Relaxed structures: Cmc21 Si2N2O(110) on I4/mmm Li2CN2(101)

2 cells of Si2N2O(110) on 3 of Li2CN2(101), with [1-1-2] along [1-3-1]; the film is strained by +4.5% and −2.5% in the plane and −1.5% along its normal. The learned potential PET-MAD placed the film on the substrate, for up to three pairs of terminations. DFT then relaxed up to 6 Å on each side of the interface, with the rest of the substrate held and the rest of the film rigid, and the same atoms of each slab alone.

The interface (18 C, 36 Li, 68 N, 16 O and 32 Si atoms), relaxed in r2SCAN+rVV10:
170
Lattice="5.4528 4.7268 0 -5.4528 4.7268 0 0 0 50.4" pbc="T T F"
Li -1.818 4.276 6.837
Li 1.818 4.276 6.837
Li 0 9.003 6.837
N -3.633 3.525 7.129
N 0.003 3.525 7.129
N 3.638 3.525 7.129
C 0.001 2.38 7.555
C -1.817 7.107 7.555
C 1.818 7.107 7.555
N 0 1.228 7.989
N -1.818 5.955 7.989
N 1.818 5.955 7.989
Li -3.634 5.126 8.391
Li 0.001 5.126 8.391
Li 3.636 5.126 8.391
Li -0.003 1.141 10.051
Li -1.82 5.868 10.051
Li 1.815 5.868 10.051
N -3.637 4.996 10.443
N -0.001 4.996 10.443
N 3.634 4.997 10.443
C -3.636 3.862 10.903
C -0.001 3.862 10.903
C 3.634 3.862 10.903
N 0 2.727 11.364
N -1.818 7.453 11.364
N 1.818 7.453 11.364
Li -1.818 1.848 11.73
Li 1.818 1.848 11.73
Li 0 6.575 11.73
Li 0 2.547 13.408
Li -1.818 7.274 13.408
Li 1.818 7.274 13.408
N -1.818 1.669 13.773
N 1.818 1.669 13.773
N 0 6.396 13.773
C -3.635 5.26 14.247
C 0 5.26 14.247
C 3.635 5.26 14.247
N -3.635 4.124 14.72
N 0 4.124 14.72
N 3.635 4.124 14.72
Li -1.818 3.246 15.086
Li 1.818 3.246 15.086
Li 0 7.973 15.086
Li -3.635 3.945 16.763
Li 0 3.945 16.763
Li 3.635 3.945 16.763
N -1.818 3.067 17.129
N 1.818 3.067 17.129
N 0 7.794 17.129
C -1.818 1.931 17.602
C 1.818 1.931 17.602
C 0 6.658 17.602
N -3.635 5.522 18.075
N 0 5.522 18.075
N 3.635 5.522 18.075
Li -1.818 4.644 18.441
Li 1.818 4.644 18.441
Li 0 9.371 18.441
Li -3.635 5.343 20.119
Li 0 5.343 20.119
Li 3.635 5.343 20.119
N -1.814 4.498 20.531
N 1.805 4.49 20.468
N 0.008 9.164 20.49
C -1.806 3.343 20.941
C 1.827 3.343 20.922
C -0.019 8.063 21.028
N -1.8 2.185 21.351
N 1.848 2.205 21.367
N -0.04 6.955 21.57
Li 1.801 6.066 21.687
Li 0.091 1.37 21.755
Li -1.896 6.072 21.926
Li -1.801 1.906 23.29
Li 0.042 6.731 23.559
N -0.129 0.864 23.716
N 1.862 5.621 23.662
C -5.227 4.652 24.359
C 1.54 4.696 24.351
N -1.567 5.855 24.409
N -1.835 3.41 24.52
C -1.703 4.618 24.459
Li 2.052 1.878 24.888
N 1.214 3.773 25.136
N 0.608 8.433 25.105
Li 2.093 7.095 25.264
Li -0.363 2.441 25.535
Li -0.686 6.805 26.145
N 1.152 1.293 26.645
N 1.152 6.042 26.727
Si -4.619 4.394 26.754
Si 0.943 4.403 26.776
O -0.609 3.94 27.185
O -0.68 8.659 27.287
N -3.358 3.628 27.692
N 2.073 3.617 27.81
Si 1.783 1.938 28.076
Si 1.79 6.702 28.131
Si -1.855 4.309 28.233
Si 3.545 4.318 28.333
N -2.06 5.999 28.512
N 3.349 6 28.587
O 0.636 1.733 29.256
O 0.648 6.55 29.314
Si -0.929 1.966 29.688
N -1.38 3.621 29.745
Si -0.939 6.697 29.695
N 4.051 3.61 29.798
N -1.154 1.258 31.242
N -1.162 5.975 31.239
Si -1.568 4.322 31.31
Si 3.885 4.332 31.334
O -3.1 4.074 31.831
O 2.352 4.074 31.831
N -0.385 3.621 32.385
N -0.385 8.348 32.385
Si -0.631 1.962 32.724
Si -0.631 6.689 32.724
Si -4.331 4.323 32.883
Si 1.121 4.323 32.883
N 0.876 1.257 33.218
N 0.876 5.983 33.218
O -1.857 1.719 33.786
O -1.857 6.446 33.786
Si 2.053 1.96 34.288
Si 2.053 6.686 34.288
N -3.823 3.61 34.366
N 1.63 3.61 34.366
N -3.58 5.975 35.84
N 1.873 5.975 35.84
Si -3.998 4.324 35.917
Si 1.455 4.324 35.917
O -0.083 4.074 36.431
O -0.083 8.801 36.431
N -2.82 3.621 36.985
N 2.633 3.621 36.985
Si -3.066 6.689 37.324
Si 2.387 6.689 37.324
Si -1.313 4.323 37.483
Si 4.139 4.323 37.483
N -1.559 5.983 37.818
N 3.894 5.983 37.818
O 1.161 1.719 38.386
O 1.161 6.446 38.386
Si -0.379 1.962 38.883
Si -0.379 6.688 38.883
N -0.786 3.613 38.961
N -0.785 8.34 38.961
N -0.556 1.251 40.438
N -0.556 5.978 40.438
Si -0.97 4.32 40.516
Si 4.482 4.32 40.516
O -2.526 4.085 40.973
O 2.927 4.085 40.973
N 0.21 3.623 41.598
N 0.21 8.35 41.598
Si -0.001 1.955 41.904
Si -0.001 6.682 41.904
Si -3.705 4.288 42.142
Si 1.748 4.288 42.142
N -3.946 5.973 42.378
N 1.507 5.973 42.378
O -1.215 1.596 42.987
O -1.215 6.323 42.987
Si -2.719 6.872 43.105
Si 2.734 6.872 43.105
N -3.122 3.628 43.563
N 2.331 3.628 43.563

The strained slab of Cmc21 Si2N2O(110) alone (32 N, 16 O and 32 Si atoms), relaxed in r2SCAN+rVV10:
80
Lattice="5.4528 4.7268 0 -5.4528 4.7268 0 0 0 30.24" pbc="T T F"
N 1.17 1.264 6.669
N 1.17 5.991 6.669
Si -4.676 4.502 7.107
Si 0.777 4.502 7.107
O -0.726 3.948 7.228
O -0.726 8.675 7.229
N -3.438 3.608 7.827
N 2.014 3.607 7.827
Si 1.764 1.925 8.083
Si 1.764 6.652 8.083
Si -1.935 4.317 8.313
Si 3.517 4.317 8.313
N -2.141 5.985 8.616
N 3.311 5.985 8.616
O 0.595 1.737 9.263
O 0.595 6.464 9.263
Si -0.966 1.958 9.706
Si -0.966 6.685 9.707
N -1.391 3.615 9.782
N 4.061 3.615 9.782
N -1.157 1.251 11.262
Si -1.564 4.325 11.34
Si 3.889 4.325 11.34
N -1.157 5.978 11.262
O -3.096 4.072 11.848
O 2.357 4.072 11.848
N -0.381 3.619 12.402
N -0.381 8.345 12.402
Si -0.627 1.959 12.741
Si -0.627 6.686 12.741
Si -4.327 4.321 12.9
Si 1.126 4.321 12.9
N 0.881 1.254 13.235
N 0.881 5.981 13.235
O -1.853 1.717 13.803
O -1.853 6.443 13.803
Si 2.058 1.957 14.305
Si 2.058 6.684 14.305
N -3.818 3.607 14.383
N 1.635 3.607 14.383
Si -3.994 4.321 15.934
Si 1.459 4.321 15.934
N -3.576 5.973 15.857
N 1.877 5.973 15.857
O -0.078 4.072 16.448
O -0.078 8.799 16.448
N -2.816 3.618 17.002
N 2.637 3.619 17.002
Si -3.062 6.686 17.341
Si 2.391 6.686 17.341
Si -1.309 4.321 17.5
Si 4.144 4.321 17.5
N -1.554 5.981 17.835
N 3.899 5.981 17.835
O 1.165 1.717 18.403
O 1.165 6.443 18.403
Si -0.374 1.959 18.9
Si -0.375 6.686 18.9
N -0.781 3.611 18.978
N -0.781 8.337 18.978
N -0.552 1.248 20.454
Si -0.966 4.317 20.532
Si 4.487 4.317 20.532
N -0.552 5.975 20.454
O -2.521 4.082 20.99
O 2.932 4.082 20.99
N 0.215 3.621 21.615
N 0.215 8.348 21.615
Si 0.004 1.952 21.921
Si 0.004 6.679 21.921
Si -3.7 4.286 22.158
Si 1.753 4.286 22.158
N -3.942 5.97 22.395
N 1.511 5.97 22.395
O -1.21 1.593 23.004
O -1.21 6.32 23.004
Si -2.714 6.869 23.122
Si 2.739 6.869 23.122
N -3.117 3.626 23.58
N 2.336 3.626 23.58
